Computed properties of HfSe5 (Cmcm)

HfSe5 was derived from ZrSe5 (Cmcm; itself a constructed crystal) by replacing Zr by Hf.

Method
We optimised the atoms and lattice with plane-wave r2SCAN+D3(BJ) in our DFT code, keeping the symmetry. For comparison we relaxed it with rVV10 (our DFT code), r2SCAN+D3(BJ)-ATM+SOC (our DFT code) and the machine-learned potential SevenNet-l3i5+D3(BJ).

Computing times, on virtual CPUs of a shared Intel Xeon server
Method | k-points | One run
r2SCAN+D3(BJ) (our DFT code) | 7×7×2 | 2 min on 2 CPUs
r2SCAN+D3(BJ) (GPAW) | 7×7×2 | not given
rVV10 (our DFT code) | 7×7×2 | 2.5 min on 1 CPU
r2SCAN+D3(BJ)-ATM+SOC (our DFT code) | 7×7×2 | 84 s on 8 CPUs
r2SCAN0 (our DFT code) | 4×4×1 | 2.6 min on 2 CPUs
HSE06+D3(BJ) (our DFT code) | 5×5×2 | 2 min on 4 CPUs
SevenNet-l3i5+D3(BJ) | n/a | 1 s on 1 CPU
One run is the wall time to compute the 12-atom cell from scratch, at fixed geometry with those k-points, plus any analysis of its bands, orbitals and charges, which differs between methods. Semilocal runs correct the energies, forces and stresses of HSE06+D3(BJ) (our DFT code) for a coarse k-mesh, and a single run's time leaves them out.

Structure
data_HfSe5
_symmetry_space_group_name_H-M 'Cmcm'
_symmetry_Int_Tables_number 63
_cell_length_a 3.681
_cell_length_b 13.731
_cell_length_c 12.326
_cell_angle_alpha 90
_cell_angle_beta 90
_cell_angle_gamma 90
loop_
_atom_site_label
_atom_site_fract_x
_atom_site_fract_y
_atom_site_fract_z
Se1 0 0.1769 0.25
Se2 0 0.7174 0.0601
Se3 0 0.4387 0.1537
Hf1 0 0.1778 0.75

Hf has 8 Se at 2.71 to 2.75 Å.

Properties
Band gap (eV): r2SCAN+D3(BJ) gives 0.00, rVV10 gives 0.00, r2SCAN+D3(BJ)-ATM+SOC gives 0.15
Formation energy (eV/atom): r2SCAN+D3(BJ) gives −0.753, rVV10 gives −0.607, r2SCAN+D3(BJ)-ATM+SOC gives −0.752, SevenNet-l3i5+D3(BJ) gives −0.630
Volume per atom (Å³): r2SCAN+D3(BJ) gives 25.95, rVV10 gives 26.85, r2SCAN+D3(BJ)-ATM+SOC gives 26.18, SevenNet-l3i5+D3(BJ) gives 25.35
Bulk modulus (GPa): rVV10 gives 30, SevenNet-l3i5+D3(BJ) gives 27
Shear modulus (GPa): rVV10 gives 11, SevenNet-l3i5+D3(BJ) gives 9

It has no band gap in r2SCAN+D3(BJ).

Stability
At 0 K, rVV10 finds no imaginary vibration at the zone centre.